Crystal record: LiCu2TaSeS3 (C2)

This crystal was derived from LiCu2TaSe4 (P-42m; itself a constructed crystal) by replacing 75% of the Se by S in an ordered pattern, then rearranging the S and Se atoms into a pattern of space group C2.

How was it computed?
We optimised the atoms and lattice with plane-wave HSE06 in VASP, keeping the symmetry. We then ran TM (VASP) on the result. For comparison we relaxed it with r2SCAN (VASP) and the machine-learned potential MACE-MPA-0.

Computing times, on virtual CPUs of a shared Intel Xeon server
Method | k-points | One run
HSE06 (VASP) | 2×2×2 | 7.9 min on 16 CPUs
r2SCAN (VASP) | 4×4×4 | 5.8 min on 16 CPUs
TM (VASP) | 4×4×4 | 49 min on 8 CPUs
sX-LDA (VASP) | 2×2×2 | 8.6 min on 12 CPUs
MACE-MPA-0 | n/a | under 1 s on 1 CPU
One run is the wall time to compute the 16-atom cell from scratch, at fixed geometry with those k-points, plus any analysis of its bands, orbitals and charges, which differs between methods. Semilocal runs correct the energies, forces and stresses of HSE06 (VASP) for a coarse k-mesh, and a single run's time leaves them out.

The formation energy's elemental references include the S8 molecule. TM is Tao and Mo's meta-GGA, which comes from an expansion of the density matrix. TM typically makes a semiconductor's gap 1.0 eV too narrow. The HSE06 k-mesh is coarse, which can put its gap about 0.05 eV off.

Where are the atoms?
The crystal is monoclinic, C2 (No. 5), with a = 11.206 Å, b = 11.205 Å, c = 8.216 Å, β = 131.7°. Its sites are Li 2b (0, 0.9942, 1/2), 2b (0, 0.5114, 1/2); Cu 4c (0.2529, 0.7472, 0.000), 2a (0, 0.0031, 0), 2a (0, 0.4980, 0); S 4c (0.0277, 0.1150, 0.785), 4c (0.4720, 0.1179, 0.211), 4c (0.2375, 0.3803, 0.214); Se 4c (0.2437, 0.8766, 0.238); Ta 4c (0.2512, 0.9982, 0.002).

What is known of its stability?
At 0 K, MACE-MPA-0 finds no imaginary vibration at the zone centre.

What does the calculation predict?
Method | Band gap (eV) | Formation energy (eV/atom) | Volume per atom (Å³) | Bulk modulus (GPa)
HSE06 | 2.78 | −0.908 | 24.05 | n/a
r2SCAN | 1.96 | −0.910 | 23.30 | n/a
MACE-MPA-0 | n/a | −0.784 | 24.36 | 23
TM | 1.80 | n/a | n/a | n/a

In HSE06 the gap is indirect; the valence edge is mainly Cu d and S p.